Relaxed point defects in Ca2BiVO6 (Cmc21)

Each is one defect in a periodic cell, named by the atoms that it adds and removes. Nearby atoms may have rearranged, and its site needn't be the most stable one. Unless it was free, the lattice is the bulk crystal's, which may come from another functional.

One interstitial Ca atom (Bi8Ca17O48V8, charge +1, atomic moments summing to 0.9 μB), loosely relaxed in r2SCAN:
81
Lattice="-8.8777 0 5.5444 -8.8777 0 -5.5444 0 -11.9367 0" pbc="T T T"
Bi -8.856 -7.053 -5.398
O -10.314 -6 -4.163
O -7.607 -5.646 -4.228
O -8.715 -2.019 -4.096
O -8.546 -10.827 -3.859
O -11.748 -3.127 -3.72
O -10.769 -9.079 -3.597
O -8.004 -8.203 -3.235
Ca -6.489 -9.858 -3.122
V -9.246 -9.465 -2.831
Ca -11.8 -7.169 -2.805
Bi -9.07 -4.81 -2.76
Ca -10.561 -1.354 -2.769
Ca -6.954 -1.226 -2.787
Bi -13.234 -10.903 -2.715
Ca -6.251 -6.76 -2.745
O -5.616 -11.74 -1.485
O -14.596 -0.176 -1.495
O -10.336 -6.05 -1.423
O -11.925 -0.139 -1.383
O -7.638 -5.71 -1.339
O -13.185 -3.81 -1.335
O -4.412 -3.787 -1.322
O -2.807 -0.13 -1.313
O -8.972 -9.78 -1.129
O -6.028 -8.839 -1.055
O -13.498 -6.743 -0.961
O -4.498 -6.587 -0.987
O -10.114 -2.994 -0.967
O -7.302 -2.82 -0.981
O -8.798 -0.601 -1.011
O -14.96 -9.03 -0.884
O -3.237 -9.027 -0.94
O -16.201 -2.996 -0.92
O -12.199 -9.13 -0.718
Ca -16.169 -10.989 -0.34
V -4.609 -8.176 -0.316
V -8.741 -2.177 -0.313
V -13.577 -8.287 -0.189
Ca -14.974 -4.773 -0.111
Ca -2.68 -4.778 -0.069
Ca -10.638 -10.805 -0.007
Bi -8.847 -7.036 -0.045
Ca -11.47 -4.688 0.017
Bi -4.433 -1.053 0.028
Ca -7.187 -10.653 0.088
Ca -1.751 -10.563 0.15
Ca -6.178 -4.637 0.065
Bi -13.326 -1.14 0.053
O -5.77 -11.893 1.337
O -14.573 -11.71 1.268
O -4.68 -8.221 1.399
O -10.25 -6.077 1.368
O -7.524 -5.949 1.384
O -8.733 -2.272 1.406
O -11.794 -0.252 1.417
O -3.054 -0.055 1.406
O -13.733 -8.268 1.567
O -8.885 -11.374 1.808
O -7.771 -8.931 1.789
O -13.344 -5.374 1.787
O -4.378 -5.382 1.786
O -5.635 -2.993 1.773
O -14.507 -2.889 1.804
O -10.604 -9.254 1.93
O -11.745 -3.191 1.901
V -9.067 -9.813 2.497
V -13.229 -3.794 2.505
V -4.296 -3.814 2.484
Ca -11.684 -7.281 2.732
Ca -7.017 -1.407 2.695
Bi -12.725 -10.897 2.844
Ca -6.36 -7.364 2.777
Bi -8.937 -4.996 2.83
Ca -10.434 -1.463 2.799
O -10.282 -6.145 4.134
O -9.009 -9.793 4.208
O -7.556 -6.043 4.156
O -8.726 -0.758 4.421
O -10.108 -3.073 4.683
V -8.721 -2.257 5.279

One interstitial V atom (Bi8Ca16O48V9, charge +5), loosely relaxed in r2SCAN:
81
Lattice="-8.8777 0 5.5444 -8.8777 0 -5.5444 0 -11.9367 0" pbc="T T T"
V -7.476 -0.483 -4.667
O -8.564 -11.074 -4.267
O -7.558 -5.903 -4.258
O -10.28 -5.836 -4.258
O -8.521 -1.924 -4.201
O -10.307 -9.041 -3.61
O -11.882 -2.972 -3.641
O -7.573 -8.734 -3.516
O -6.287 -0.323 -3.534
V -8.865 -9.704 -3.033
Ca -11.578 -7.078 -2.875
Bi -12.842 -10.563 -2.827
Ca -6.122 -7.085 -2.819
Bi -8.856 -4.879 -2.812
Ca -10.517 -1.306 -2.685
Bi -4.412 -10.882 -2.434
Ca -6.731 -1.937 -1.941
O -7.539 -5.991 -1.477
O -10.233 -5.883 -1.481
O -8.877 -10.04 -1.382
O -14.299 -8.885 -1.377
O -4.785 -3.571 -1.394
O -11.968 -0.034 -1.358
O -13.388 -3.645 -1.329
O -3.006 -0.013 -1.281
O -3.142 -9.045 -1.147
O -5.835 -8.965 -0.994
O -4.449 -6.602 -0.973
O -13.219 -6.445 -0.951
O -8.686 -0.833 -0.969
O -5.639 -0.147 -1.038
O -11.636 -8.72 -0.9
O -1.581 -3.092 -0.891
O -7.997 -3.367 -0.615
O -10.785 -2.523 -0.572
O -15.448 -0.115 -0.516
V -4.447 -8.209 -0.352
V -13.124 -8.064 -0.391
Ca -1.585 -10.557 -0.204
Ca -15.101 -4.796 -0.169
Bi -8.933 -7.07 -0.088
Ca -11.644 -4.773 -0.068
Ca -2.884 -4.842 -0.115
Ca -15.739 -9.692 0.033
Bi -0.095 -6.989 -0.023
Ca -6.258 -4.797 0.043
V -9.124 -2.212 -0.05
Bi -12.853 -1.418 0.036
Ca -7.048 -10.682 0.105
Ca -10.643 -10.62 0.144
Bi -4.194 -1.07 0.363
O -13.506 -8.345 1.268
O -10.307 -6.02 1.274
O -7.608 -6.026 1.307
O -2.688 -11.752 1.431
O -4.344 -8.272 1.371
O -12.088 -0.028 1.472
O -8.96 -2.06 1.633
O -7.455 -8.917 1.696
O -14.816 -3.171 1.688
O -5.485 -11.767 1.762
O -8.714 -11.278 1.77
O -4.511 -5.298 1.792
O -12.099 -3.005 1.758
O -5.761 -2.855 1.76
O -10.239 -9.049 1.873
O -13.328 -5.461 1.87
V -13.452 -3.853 2.442
V -8.761 -9.699 2.463
V -4.451 -3.704 2.486
Ca -11.606 -7.317 2.642
Ca -6.15 -7.205 2.609
Bi -8.954 -4.987 2.705
Ca -7.157 -1.135 2.825
Ca -10.791 -1.394 2.857
O -10.328 -6.07 4.064
O -7.581 -6.106 4.052
O -8.644 -9.664 4.196
O -7.671 -3.097 4.422
O -9.063 -0.827 4.491
V -9.01 -2.385 5.151

One interstitial V atom (Bi8Ca16O48V9, charge +4, atomic moments summing to 0.9 μB), loosely relaxed in r2SCAN:
81
Lattice="-8.8777 0 5.5444 -8.8777 0 -5.5444 0 -11.9367 0" pbc="T T T"
O -8.609 -11.048 -4.277
O -7.54 -5.888 -4.228
O -10.259 -5.819 -4.228
O -8.558 -1.93 -4.136
O -6.193 -0.228 -3.718
O -10.3 -9.017 -3.628
O -7.553 -8.743 -3.53
V -8.861 -9.708 -3.056
Ca -11.556 -7.099 -2.863
Bi -12.926 -10.628 -2.818
Ca -6.11 -7.088 -2.806
Bi -8.839 -4.872 -2.758
Ca -10.59 -1.361 -2.626
Bi -4.488 -10.877 -2.466
Ca -6.809 -1.802 -2.138
O -10.203 -5.942 -1.459
O -8.891 -10.029 -1.394
O -7.514 -6.004 -1.445
O -4.652 -3.589 -1.394
O -14.333 -8.86 -1.34
O -13.372 -3.602 -1.297
O -12.107 -0.116 -1.322
O -3.046 -0.016 -1.298
O -3.112 -8.988 -1.101
O -5.692 -0.153 -1.081
O -5.827 -8.952 -0.964
O -8.778 -0.805 -0.979
O -11.659 -8.771 -0.908
O -4.448 -6.58 -0.934
O -13.181 -6.454 -0.935
O -1.596 -3.028 -0.884
O -10.498 -2.839 -0.761
O -7.735 -3.248 -0.657
O -15.328 -0.146 -0.67
V -13.122 -8.075 -0.372
V -4.436 -8.192 -0.318
Ca -1.623 -10.569 -0.17
Bi -8.901 -7.078 -0.055
Ca -15.076 -4.794 -0.141
Ca -11.616 -4.759 -0.059
Ca -2.856 -4.807 -0.085
V -9.025 -2.268 -0.098
Ca -15.736 -9.748 0.043
Bi -0.076 -6.975 0.01
Ca -6.197 -4.784 0.032
Ca -10.652 -10.673 0.117
Ca -7.077 -10.69 0.085
Bi -13.25 -1.241 0.125
Bi -4.234 -1.082 0.306
V -16.426 -0.483 0.718
O -13.472 -8.334 1.298
O -10.273 -6.017 1.3
O -7.576 -5.997 1.317
O -4.346 -8.273 1.406
O -12.16 -11.91 1.466
O -2.747 -11.781 1.451
O -8.994 -2.135 1.616
O -5.548 -11.778 1.702
O -7.47 -8.947 1.717
O -14.81 -3.184 1.703
O -12.107 -2.954 1.692
O -8.752 -11.311 1.783
O -4.513 -5.305 1.84
O -5.775 -2.869 1.804
O -10.246 -9.068 1.865
O -13.283 -5.449 1.879
O -3.027 -2.991 1.868
V -13.407 -3.829 2.439
V -8.784 -9.727 2.48
V -4.457 -3.702 2.517
Ca -6.152 -7.208 2.619
Ca -11.581 -7.301 2.668
Bi -8.926 -4.975 2.726
Ca -10.79 -1.367 2.818
Ca -7.191 -1.16 2.794
O -7.556 -6.099 4.076
O -10.304 -6.045 4.093
O -8.672 -9.67 4.208
O -7.677 -3.112 4.487
O -9.005 -0.785 4.574
V -9.011 -2.38 5.216

One interstitial Bi atom (Bi9Ca16O48V8, charge +5), loosely relaxed in r2SCAN:
81
Lattice="-8.8777 0 5.5444 -8.8777 0 -5.5444 0 -11.9367 0" pbc="T T T"
Bi -8.799 -6.85 -5.383
O -7.576 -5.64 -4.185
O -10.258 -6.094 -4.107
O -8.7 -2.17 -4.051
O -8.097 -8.333 -3.929
O -8.795 -11.019 -3.845
O -11.598 -3.272 -3.653
O -10.773 -9.17 -3.52
V -9.186 -9.508 -3.11
Bi -6.341 -10.131 -2.885
Ca -10.556 -1.369 -2.818
Ca -6.9 -1.414 -2.823
Bi -13.251 -10.908 -2.733
Ca -11.794 -7.177 -2.66
Ca -6.159 -6.768 -2.729
Bi -9.059 -4.744 -2.657
O -14.563 -0.18 -1.459
O -5.952 -11.646 -1.449
O -8.857 -9.6 -1.433
O -10.302 -5.988 -1.368
O -11.896 -0.13 -1.435
O -2.871 -0.072 -1.401
O -7.597 -5.711 -1.341
O -13.164 -3.668 -1.296
O -4.394 -3.74 -1.306
O -3.227 -9.052 -0.963
O -14.845 -9.03 -0.967
O -6.035 -8.735 -0.98
O -4.389 -6.573 -0.953
O -10.038 -2.957 -0.986
O -13.498 -6.689 -0.909
O -7.282 -2.685 -0.896
O -12.101 -9.001 -0.753
O -8.881 -0.462 -0.729
Ca -16.137 -10.931 -0.369
V -4.54 -8.151 -0.284
Ca -10.565 -10.716 -0.214
V -13.53 -8.257 -0.195
V -8.746 -2.101 -0.218
Ca -14.898 -4.692 -0.071
Bi -8.825 -6.953 0.022
Ca -2.713 -4.783 -0.02
Ca -11.438 -4.591 0.038
Bi -13.227 -1.12 0.013
Bi -4.542 -1.016 0.001
Ca -1.802 -10.684 0.087
Ca -6.17 -4.527 0.085
Ca -7.27 -10.624 0.223
O -14.654 -11.733 1.284
O -11.625 -0.115 1.3
O -5.81 -11.861 1.352
O -4.571 -8.197 1.419
O -10.217 -5.978 1.437
O -7.504 -5.834 1.43
O -3.114 -0.121 1.361
O -8.738 -2.364 1.493
O -13.683 -8.308 1.583
O -14.492 -2.999 1.739
O -5.456 -2.863 1.709
O -7.842 -8.807 1.829
O -13.255 -5.409 1.864
O -4.406 -5.371 1.896
O -11.745 -3.132 1.9
O -10.643 -9.323 2.028
O -8.735 -11.289 2.15
V -13.19 -3.8 2.523
V -4.226 -3.78 2.518
Bi -12.349 -10.673 2.681
V -9.025 -9.705 2.667
Ca -11.686 -7.207 2.722
Ca -6.987 -1.436 2.74
Ca -6.257 -7.306 2.753
Bi -8.901 -4.926 2.837
Ca -10.433 -1.455 2.834
O -10.188 -6.236 4.22
O -7.538 -6.121 4.214
O -8.991 -9.502 4.385
O -7.376 -3.042 4.575
O -8.768 -0.733 4.563
O -10.118 -3.104 4.681
V -8.74 -2.291 5.307

One interstitial Bi atom (Bi9Ca16O48V8, charge +3), loosely relaxed in r2SCAN:
81
Lattice="-8.8777 0 5.5444 -8.8777 0 -5.5444 0 -11.9367 0" pbc="T T T"
O -10.256 -5.937 -4.21
O -7.555 -6.293 -4.128
O -8.982 -2.204 -3.928
O -8.893 -11.382 -3.708
O -10.05 -8.932 -3.705
O -6.025 -3.193 -3.72
O -7.255 -9.228 -3.648
O -12.192 -2.722 -3.407
V -8.741 -9.811 -3.017
Ca -11.431 -7.27 -2.775
Bi -8.766 -4.994 -2.821
Ca -10.576 -1.057 -2.834
Bi -4.475 -10.969 -2.733
Bi -13.294 -10.784 -2.706
Ca -6.122 -7.389 -2.703
Ca -7.205 -1.375 -2.565
O -14.695 -0.149 -1.508
O -11.745 -11.745 -1.358
O -7.466 -6.077 -1.393
O -10.185 -5.913 -1.416
O -5.756 -0.124 -1.414
O -3.052 -11.84 -1.348
O -8.74 -9.726 -1.298
O -4.6 -3.784 -1.334
O -13.664 -3.69 -1.173
O -5.47 -9.097 -1.069
O -14.486 -8.971 -1.004
O -11.728 -8.789 -0.909
O -2.737 -8.727 -0.891
O -4.397 -6.605 -0.926
O -13.252 -6.541 -0.918
O -7.828 -3.12 -0.891
O -8.831 -0.645 -0.895
O -10.694 -2.633 -0.724
O -1.9 -2.814 -0.613
V -4.23 -8.18 -0.271
V -13.174 -8.148 -0.261
O -16.974 -3.794 -0.345
V -9.064 -2.179 -0.191
Bi -15.223 -1.841 -0.21
Ca -6.97 -10.532 -0.058
Ca -11.655 -4.805 -0.055
Ca -15.78 -10.553 0.018
Ca -1.665 -10.53 0.04
Bi -0.136 -7.153 -0.015
Bi -8.889 -7.027 0.03
Ca -15.057 -5.203 0.041
Ca -2.885 -4.876 -0.019
Ca -6.29 -4.678 0.017
V -0.32 -2.536 -0.046
Bi -12.375 -1.284 0.012
Ca -10.445 -10.475 0.083
Bi -4.308 -1.042 0.106
O -5.67 -11.765 1.298
O -10.221 -5.861 1.349
O -14.77 -0.338 1.296
O -3.029 -11.749 1.396
O -7.513 -5.985 1.374
O -11.669 -11.933 1.47
O -13.228 -8.235 1.453
O -4.284 -8.235 1.457
O -9.016 -2.165 1.51
O -8.705 -11.241 1.679
O -13.278 -5.386 1.828
O -4.511 -5.199 1.829
O -7.297 -8.996 1.86
O -10.074 -8.924 1.925
O -6.053 -2.957 1.91
O -12.083 -2.909 1.888
Ca -7.244 -0.982 2.383
V -8.689 -9.739 2.527
V -13.43 -3.814 2.508
V -4.647 -3.658 2.603
Ca -11.509 -7.208 2.711
Ca -6.063 -7.224 2.683
Bi -8.812 -4.95 2.838
Ca -10.632 -1.373 2.994
O -7.546 -6.258 4.089
O -10.262 -5.949 4.131
O -8.687 -9.971 4.243
O -8.583 -1.194 4.528

One interstitial Bi atom (Bi9Ca16O48V8, charge +2, atomic moments summing to 0.9 μB), loosely relaxed in r2SCAN:
81
Lattice="-8.8777 0 5.5444 -8.8777 0 -5.5444 0 -11.9367 0" pbc="T T T"
Bi -8.948 -7.109 -5.457
O -7.553 -6.029 -4.126
O -10.256 -5.935 -4.119
O -8.792 -2.222 -4.065
O -8.968 -11.293 -3.828
O -10.291 -8.96 -3.685
O -7.522 -9.001 -3.695
O -5.843 -3.061 -3.623
O -11.943 -2.918 -3.573
V -8.916 -9.758 -3.04
Ca -10.496 -1.087 -3.015
Ca -11.586 -7.247 -2.78
Bi -4.432 -10.94 -2.737
Bi -13.313 -10.802 -2.685
Ca -6.19 -7.274 -2.748
Bi -8.871 -4.952 -2.684
Ca -7.156 -1.34 -2.565
O -14.841 -11.873 -1.476
O -11.786 -11.885 -1.467
O -10.194 -6.142 -1.374
O -5.777 -0.029 -1.36
O -3.087 -0.029 -1.355
O -8.875 -9.812 -1.317
O -7.488 -6.035 -1.342
O -4.443 -3.792 -1.277
O -13.327 -3.717 -1.188
O -14.689 -8.888 -0.951
O -5.825 -8.88 -0.974
O -3.072 -8.894 -0.983
O -8.956 -0.821 -1.048
O -11.937 -8.901 -0.946
O -13.304 -6.556 -0.894
O -10.19 -3.272 -0.87
O -4.437 -6.557 -0.849
O -7.396 -2.987 -0.814
O -1.522 -2.968 -0.794
V -13.31 -8.164 -0.239
V -4.443 -8.161 -0.247
V -8.867 -2.346 -0.243
Ca -16.022 -10.492 0.033
Ca -10.6 -10.511 0.036
Ca -7.077 -10.549 -0.018
Ca -1.806 -10.543 -0.007
Ca -15.028 -5.007 -0.007
Ca -11.604 -4.981 0.001
Bi -14.782 -1.533 -0.039
Bi -11.914 -1.537 -0.027
Bi -8.815 -7.107 0.085
Ca -6.143 -4.764 0.055
Ca -2.75 -4.769 0.057
Bi -4.432 -1.055 0.106
O -5.756 -11.778 1.355
O -3.109 -11.791 1.366
O -10.212 -6.031 1.42
O -7.506 -5.939 1.419
O -14.841 -0.013 1.449
O -4.437 -8.267 1.481
O -13.317 -8.246 1.477
O -8.968 -2.223 1.468
O -11.796 -0.018 1.458
O -8.785 -11.298 1.717
O -10.245 -9.018 1.855
O -7.477 -8.959 1.852
O -13.33 -5.43 1.882
O -4.451 -5.278 1.879
O -11.896 -3.092 1.919
O -5.826 -2.91 1.967
V -8.844 -9.762 2.506
Ca -7.257 -1.067 2.51
V -13.318 -3.845 2.564
V -4.449 -3.703 2.601
Ca -11.57 -7.278 2.798
Ca -6.171 -7.255 2.753
Bi -8.887 -4.964 2.865
Ca -10.595 -1.351 2.977
O -8.883 -9.818 4.23
O -7.566 -6.172 4.162
O -10.275 -6.036 4.208
O -8.759 -0.866 4.476
O -7.625 -3.364 4.717
V -8.905 -2.373 5.312

O in place of one Ca atom (Bi8Ca15O49V8, charge +2), loosely relaxed in r2SCAN:
80
Lattice="-8.8777 0 5.5444 -8.8777 0 -5.5444 0 -11.9367 0" pbc="T T T"
O -7.795 -9.047 -4.69
O -10.146 -6.17 -4.217
O -7.484 -6.101 -4.199
O -8.98 -2.325 -4.1
O -10.293 -9.153 -3.711
O -6.178 -3.304 -3.583
O -8.925 -11.493 -3.488
O -7.286 -8.925 -3.362
V -8.885 -9.856 -3.058
Bi -8.798 -4.939 -2.768
Ca -10.641 -1.317 -2.809
Bi -4.501 -10.916 -2.664
Ca -11.469 -7.392 -2.734
Ca -5.963 -7.085 -2.729
Ca -7.266 -1.295 -2.735
Bi -13.316 -10.892 -2.627
O -10.157 -6.006 -1.43
O -7.434 -5.924 -1.392
O -4.436 -3.749 -1.41
O -14.423 -0.452 -1.384
O -3.184 -0.095 -1.362
O -5.905 -11.921 -1.311
O -8.878 -9.702 -1.349
O -13.348 -3.555 -1.258
O -11.858 -0.132 -1.288
O -14.542 -8.871 -1.145
O -3.109 -9.123 -1.042
O -4.232 -6.647 -0.996
O -13.187 -6.549 -1.006
O -11.852 -8.954 -0.947
O -5.835 -8.84 -0.921
O -10.337 -2.908 -0.918
O -7.581 -2.903 -0.906
O -8.935 -0.565 -0.745
V -13.254 -8.157 -0.319
V -4.365 -8.229 -0.287
V -8.966 -2.182 -0.176
Ca -1.635 -10.78 -0.069
Ca -11.608 -4.754 -0.112
Ca -15.066 -4.742 -0.073
Ca -10.514 -10.642 0.025
Bi -17.661 -7.153 -0.026
Ca -2.773 -4.866 -0.011
Ca -6.228 -4.532 0.016
Ca -7.146 -10.573 0.053
Bi -8.809 -7.002 0.061
Bi -13.121 -1.056 0.13
Bi -4.55 -1.04 0.151
O -11.873 -11.855 1.406
O -3.122 -11.853 1.423
O -13.303 -8.179 1.422
O -4.32 -8.245 1.439
O -10.227 -5.865 1.379
O -7.493 -5.825 1.395
O -5.854 -11.779 1.494
O -12.347 -2.727 1.5
O -10.155 -8.903 1.637
O -8.982 -2.297 1.56
O -14.468 -0.427 1.561
O -13.301 -5.307 1.746
O -7.469 -8.837 1.811
O -4.514 -5.269 1.837
O -3.118 -2.985 1.781
O -5.859 -2.919 1.846
O -8.806 -11.18 2.091
V -13.501 -3.753 2.432
V -4.486 -3.682 2.528
V -8.842 -9.53 2.555
Ca -11.5 -7.362 2.707
Ca -6.025 -7.185 2.688
Bi -8.867 -4.914 2.828
Ca -10.741 -1.38 2.837
Ca -7.267 -1.19 2.863
O -9.12 -9.088 4.243
O -10.14 -6.208 4.174
O -7.496 -6.177 4.157
O -9.131 -0.767 4.548
O -10.342 -3.167 4.561
O -7.596 -3.048 4.582
V -9.002 -2.326 5.266

O in place of one Ca atom (Bi8Ca15O49V8, charge +4), loosely relaxed in r2SCAN:
80
Lattice="-8.8777 0 5.5444 -8.8777 0 -5.5444 0 -11.9367 0" pbc="T T T"
O -7.583 -10.421 -4.55
O -7.552 -6.355 -4.271
O -10.227 -6.118 -4.306
O -8.995 -2.155 -4.039
O -8.449 -11.385 -3.797
O -9.904 -8.888 -3.744
O -6.242 -3.424 -3.59
O -7.009 -9.547 -3.517
V -8.742 -9.766 -2.944
Ca -11.528 -7.306 -2.765
Ca -5.985 -7.193 -2.766
Bi -8.785 -4.973 -2.797
Ca -10.756 -1.442 -2.73
Bi -13.288 -10.86 -2.552
Bi -4.525 -10.933 -2.618
Ca -7.193 -1.43 -2.628
O -7.447 -5.995 -1.465
O -10.177 -5.946 -1.488
O -4.465 -3.671 -1.436
O -8.854 -9.705 -1.29
O -13.427 -3.578 -1.285
O -14.425 -0.427 -1.317
O -3.171 -0.061 -1.313
O -11.849 -0.115 -1.225
O -5.893 -0.019 -1.229
O -14.583 -8.868 -1.118
O -3.032 -9.005 -1.027
O -11.847 -8.942 -0.994
O -5.789 -8.884 -0.981
O -4.32 -6.599 -0.99
O -13.215 -6.548 -1.014
O -1.489 -3.066 -0.902
O -7.698 -3.031 -0.91
O -10.435 -2.886 -0.854
O -8.945 -0.613 -0.941
V -13.262 -8.162 -0.339
V -4.355 -8.192 -0.304
Ca -11.675 -4.73 -0.156
V -9.019 -2.173 -0.203
Ca -1.666 -10.748 -0.131
Ca -15.114 -4.734 -0.097
Ca -2.831 -4.758 -0.027
Ca -6.224 -4.578 -0.044
Ca -10.565 -10.604 0.14
Bi -8.863 -6.957 0.054
Ca -7.054 -10.554 0.154
Bi -13.135 -1.031 0.181
Bi -4.488 -1.027 0.215
O -10.25 -5.782 1.312
O -7.54 -5.794 1.344
O -13.308 -8.224 1.395
O -4.322 -8.246 1.424
O -11.865 -11.875 1.467
O -3.018 -11.784 1.496
O -12.403 -2.76 1.461
O -9.006 -2.153 1.534
O -5.799 -11.781 1.559
O -14.455 -0.489 1.656
O -10.149 -8.8 1.753
O -7.475 -8.733 1.791
O -13.297 -5.372 1.8
O -4.567 -5.299 1.827
O -3.188 -3.008 1.773
O -5.935 -2.945 1.82
O -8.764 -11.035 2.119
V -13.535 -3.791 2.414
V -4.57 -3.707 2.51
V -8.802 -9.404 2.606
Ca -11.605 -7.21 2.643
Ca -6.027 -7.128 2.68
Bi -8.891 -4.785 2.728
Ca -10.791 -1.425 2.893
Ca -7.253 -1.184 2.905
O -7.569 -6.063 4.078
O -10.239 -6.039 4.058
O -8.982 -8.963 4.4
O -7.622 -2.992 4.649
O -9.12 -0.692 4.552
V -9.01 -2.233 5.318
Bi -8.936 -7.005 5.359

O in place of one Ca atom (Bi8Ca15O49V8, charge -2), relaxed in r2SCAN:
80
Lattice="-8.8777 0 5.5444 -8.8777 0 -5.5444 0 -11.9367 0" pbc="T T T"
Bi -8.764 -7.121 -5.474
O -10.214 -6.023 -4.144
O -7.502 -5.83 -4.15
O -8.958 -2.31 -4.117
O -10.169 -9.127 -3.83
O -7.096 -9.851 -3.662
O -9.077 -11.546 -3.474
O -7.578 -8.466 -3.468
V -8.837 -9.895 -3.029
Ca -7.233 -1.208 -2.856
Bi -4.547 -10.887 -2.804
Ca -10.677 -1.273 -2.797
Bi -13.354 -10.877 -2.658
Ca -11.419 -7.437 -2.748
Ca -6 -6.998 -2.737
Bi -8.898 -4.881 -2.73
O -14.558 -0.234 -1.457
O -5.913 -11.935 -1.375
O -10.185 -6.069 -1.379
O -7.477 -5.901 -1.358
O -3.196 -0.088 -1.409
O -11.919 -0.031 -1.389
O -8.918 -9.738 -1.326
O -13.336 -3.804 -1.346
O -4.483 -3.831 -1.315
O -11.93 -8.989 -0.966
O -14.666 -8.745 -1.024
O -13.141 -6.561 -1.017
O -4.257 -6.628 -1.029
O -7.544 -2.865 -0.961
O -3.053 -9.039 -0.941
O -5.826 -8.829 -0.888
O -10.318 -2.969 -0.928
O -8.998 -0.579 -0.824
V -4.368 -8.181 -0.268
V -13.28 -8.134 -0.294
V -8.95 -2.181 -0.235
Ca -1.655 -10.806 -0.049
Ca -10.605 -10.706 -0.015
Ca -7.143 -10.587 -0.007
Ca -2.754 -4.867 -0.015
Ca -11.612 -4.796 -0.042
Ca -15.099 -4.609 -0.023
Ca -6.271 -4.534 0.041
Bi -13.274 -1.137 0.035
Bi -8.802 -7.049 0.063
Bi -4.548 -1.04 0.053
O -11.922 -11.885 1.374
O -3.154 -11.909 1.372
O -5.864 -11.818 1.374
O -13.293 -8.125 1.448
O -10.224 -5.963 1.385
O -7.522 -5.868 1.407
O -14.583 -0.184 1.436
O -4.333 -8.123 1.456
O -8.93 -2.261 1.49
O -10.202 -8.978 1.663
O -4.567 -5.294 1.71
O -7.447 -8.911 1.837
O -13.36 -5.343 1.753
O -11.964 -3.047 1.844
O -3.075 -3.047 1.803
O -8.809 -11.308 1.866
O -14.765 -3.052 1.857
O -5.864 -2.927 1.859
V -8.851 -9.691 2.484
V -13.361 -3.79 2.504
V -4.486 -3.749 2.475
Ca -6.09 -7.162 2.742
Ca -11.472 -7.387 2.76
Ca -10.71 -1.295 2.76
Ca -7.239 -1.138 2.797
Bi -8.904 -4.903 2.87
O -9.055 -9.547 4.155
O -10.187 -6.125 4.168
O -7.466 -5.985 4.167
O -9.153 -0.713 4.532
O -10.32 -3.133 4.588
O -7.559 -2.925 4.558
V -8.991 -2.265 5.248

O in place of one Ca atom (Bi8Ca15O49V8, charge -4), loosely relaxed in r2SCAN:
80
Lattice="-8.8777 0 5.5444 -8.8777 0 -5.5444 0 -11.9367 0" pbc="T T T"
Bi -8.604 -7.308 -5.258
O -8.542 -9.726 -4.811
O -7.41 -5.735 -4.162
O -10.214 -6.156 -4.12
O -8.826 -2.307 -4.127
O -10.749 -9.496 -3.364
O -8.965 -11.592 -3.151
V -9.056 -9.787 -3.117
O -8.224 -8.064 -3.081
Ca -7.168 -1.108 -2.883
Bi -13.209 -10.897 -2.76
Bi -8.909 -4.931 -2.76
Ca -10.55 -1.313 -2.835
Ca -11.474 -7.446 -2.652
Ca -6.184 -7.107 -2.701
O -14.515 -0.128 -1.481
O -11.879 -0.138 -1.478
O -3.102 -0.138 -1.478
O -5.807 -11.877 -1.424
O -10.196 -6.058 -1.352
O -8.819 -9.709 -1.274
O -7.451 -5.773 -1.343
O -13.205 -3.787 -1.336
O -4.407 -3.848 -1.309
O -4.258 -6.649 -1.004
O -12.176 -9.095 -0.907
O -5.907 -8.781 -0.875
O -13.102 -6.553 -0.932
O -10.187 -2.98 -0.894
O -7.387 -2.77 -0.932
O -3.164 -9.134 -0.835
O -14.889 -8.548 -0.822
O -8.911 -0.555 -0.609
Ca -10.566 -10.7 -0.249
V -4.438 -8.178 -0.229
V -13.392 -8.102 -0.198
V -8.827 -2.191 -0.179
Ca -7.162 -10.612 -0.072
Ca -1.548 -10.764 -0.043
Bi -8.746 -7.096 -0.021
Ca -2.673 -4.957 -0.035
Ca -11.531 -4.813 0.043
Ca -15.016 -4.601 -0.049
Bi -13.284 -1.091 0.002
Bi -4.51 -1.082 -0.018
Ca -6.21 -4.527 0.071
O -11.842 -11.88 1.293
O -5.806 -11.848 1.324
O -3.082 -0.084 1.298
O -10.219 -9.035 1.352
O -10.194 -6.111 1.396
O -7.473 -5.904 1.379
O -14.531 -0.028 1.395
O -13.341 -8.106 1.548
O -4.419 -8.105 1.495
O -8.789 -2.339 1.543
O -13.343 -5.279 1.722
O -4.51 -5.314 1.746
O -7.485 -8.933 1.817
O -2.926 -3.131 1.806
O -11.854 -3.046 1.866
O -14.646 -2.936 1.862
O -5.714 -2.889 1.871
O -8.839 -11.366 2.011
V -8.957 -9.674 2.345
V -13.285 -3.759 2.506
V -4.364 -3.766 2.483
Bi -13.256 -10.872 2.723
Ca -10.568 -1.255 2.69
Ca -11.338 -7.574 2.847
Ca -6.151 -7.178 2.759
Ca -7.154 -1.123 2.806
Bi -8.901 -5.005 2.907
O -9.481 -9.226 3.88
O -7.376 -5.921 4.146
O -10.192 -6.177 4.169
O -10.2 -3.19 4.632
O -7.428 -2.864 4.555
O -9.1 -0.71 4.552
V -8.89 -2.267 5.239
